Relaxed crystal structures

Cs3Al2H9 (P63/mmc), relaxed in r2SCANh:
{"group": "P6_3/mmc", "cell": {"a": 6.26, "c": 14.815}, "sites": [["Cs", "2b", 0, 0, 0.25], ["Cs", "4f", "1/3", "2/3", 0.0821], ["Al", "4f", "1/3", "2/3", 0.6626], ["H", "6h", 0.5444, 0.0888, 0.25], ["H", "12k", 0.1982, 0.3964, 0.607]]}

Sr2RuH6 (Fm-3m), relaxed in r2SCANh:
{"group": "Fm-3m", "cell": {"a": 7.583}, "sites": [["Sr", "8c", 0.25, 0.25, 0.25], ["Ru", "4a", 0, 0, 0], ["H", "24e", 0.226, 0, 0]]}

Ca2RuH6 (Fm-3m), relaxed in r2SCANh:
{"group": "Fm-3m", "cell": {"a": 7.182}, "sites": [["Ca", "8c", 0.25, 0.25, 0.25], ["Ru", "4a", 0, 0, 0], ["H", "24e", 0.2368, 0, 0]]}

PrY2H6 (Immm), relaxed in r2SCANh:
{"group": "Immm", "cell": {"a": 3.748, "b": 11.253, "c": 5.35}, "sites": [["Pr", "2a", 0, 0, 0], ["Y", "4g", 0, 0.3316, 0], ["H", "4j", 0.5, 0, 0.2694], ["H", "8l", 0, 0.1718, 0.2588]]}

PrY3H6 (R-3m), relaxed in r2SCANh:
{"group": "R-3m", "cell": {"a": 3.674, "c": 36.789}, "sites": [["Pr", "3a", 0, 0, 0], ["Y", "3b", 0, 0, 0.5], ["Y", "6c", 0, 0, 0.2484], ["H", "6c", 0, 0, 0.0655], ["H", "6c", 0, 0, 0.1874], ["H", "6c", 0, 0, 0.4391]]}

CaY3H6 (R-3m), relaxed in r2SCANh:
{"group": "R-3m", "cell": {"a": 3.699, "c": 36.285}, "sites": [["Ca", "3a", 0, 0, 0], ["Y", "3b", 0, 0, 0.5], ["Y", "6c", 0, 0, 0.2487], ["H", "6c", 0, 0, 0.0646], ["H", "6c", 0, 0, 0.1875], ["H", "6c", 0, 0, 0.4382]]}

Y3ThH6 (R-3m), relaxed in r2SCANh:
{"group": "R-3m", "cell": {"a": 3.648, "c": 36.657}, "sites": [["Th", "3a", 0, 0, 0], ["Y", "3b", 0, 0, 0.5], ["Y", "6c", 0, 0, 0.2488], ["H", "6c", 0, 0, 0.0643], ["H", "6c", 0, 0, 0.1877], ["H", "6c", 0, 0, 0.4389]]}

LaY3H6 (R-3m), relaxed in r2SCANh:
{"group": "R-3m", "cell": {"a": 3.668, "c": 37.127}, "sites": [["La", "3a", 0, 0, 0], ["Y", "3b", 0, 0, 0.5], ["Y", "6c", 0, 0, 0.2475], ["H", "6c", 0, 0, 0.0658], ["H", "6c", 0, 0, 0.1875], ["H", "6c", 0, 0, 0.4398]]}

Y3ThH6 (R-3m), relaxed in r2SCANh:
{"group": "R-3m", "cell": {"a": 3.655, "c": 72.347}, "sites": [["Th", "6c", 0, 0, 0.3132], ["Y", "6c", 0, 0, 0.0626], ["Y", "6c", 0, 0, 0.1874], ["Y", "6c", 0, 0, 0.4376], ["H", "6c", 0, 0, 0.0937], ["H", "6c", 0, 0, 0.1563], ["H", "6c", 0, 0, 0.2186], ["H", "6c", 0, 0, 0.2804], ["H", "6c", 0, 0, 0.4067], ["H", "6c", 0, 0, 0.4687]]}

PrY3H6 (P-3m1), relaxed in r2SCANh:
{"group": "P-3m1", "cell": {"a": 3.684, "c": 24.503}, "sites": [["Pr", "2d", "1/3", "2/3", 0.0673], ["Y", "2d", "1/3", "2/3", 0.8054], ["Y", "2c", 0, 0, 0.3163], ["Y", "2d", "1/3", "2/3", 0.439], ["H", "2d", "1/3", "2/3", 0.1643], ["H", "2d", "1/3", "2/3", 0.7143], ["H", "2c", 0, 0, 0.2249], ["H", "2c", 0, 0, 0.4083], ["H", "2d", "1/3", "2/3", 0.347], ["H", "2d", "1/3", "2/3", 0.5308]]}

PrY3H6 (P-3m1), relaxed in r2SCANh:
{"group": "P-3m1", "cell": {"a": 3.674, "c": 36.683}, "sites": [["Pr", "1a", 0, 0, 0], ["Pr", "2d", "1/3", "2/3", 0.0875], ["Y", "2d", "1/3", "2/3", 0.8281], ["Y", "2c", 0, 0, 0.2542], ["Y", "2d", "1/3", "2/3", 0.3361], ["Y", "2d", "1/3", "2/3", 0.582], ["Y", "1b", 0, 0, 0.5], ["H", "2d", "1/3", "2/3", 0.1526], ["H", "2d", "1/3", "2/3", 0.7668], ["H", "2c", 0, 0, 0.193], ["H", "2c", 0, 0, 0.3156], ["H", "2d", "1/3", "2/3", 0.2745], ["H", "2d", "1/3", "2/3", 0.3974], ["H", "2d", "1/3", "2/3", 0.6434], ["H", "2d", "1/3", "2/3", 0.5205], ["H", "2c", 0, 0, 0.4386]]}

PrY3H6 (R-3m), relaxed in r2SCANh:
{"group": "R-3m", "cell": {"a": 7.481, "c": 9.103}, "sites": [["Pr", "3a", 0, 0, 0], ["Y", "9e", 0.5, 0, 0], ["H", "18h", 0.1738, 0.8262, 0.0856]]}
